Relaxed structures from a DFT study of gaseous AsHF2; name: difluoroarsine

They can include metastable forms and fragments. An ion may have rearranged or come apart. Learned potentials proposed many of the starting structures.

The neutral form of AsHF2 (1 As, 2 F and 1 H atoms, singlet), relaxed in ωB97X-D3(BJ):
4
pbc="F F F"
As -0.179 -0.632 -0.007
H -0.978 0.37 0.833
F -0.2 0.362 -1.429
F 1.356 -0.1 0.603

The cation of AsHF2 (1 As, 2 F and 1 H atoms, charge +1, doublet), relaxed in ωB97X-D3(BJ):
4
pbc="F F F"
As -0.146 -0.449 -0.035
H -1.102 0.29 0.915
F -0.137 0.404 -1.461
F 1.385 -0.246 0.58

The anion of AsHF2 (1 As, 2 F and 1 H atoms, charge -1, doublet), relaxed in ωB97X-D3(BJ):
4
pbc="F F F"
As 0.191 -0.376 -0.236
H -0.41 0.811 0.51
F -0.987 0.205 -1.692
F 1.207 -0.64 1.419
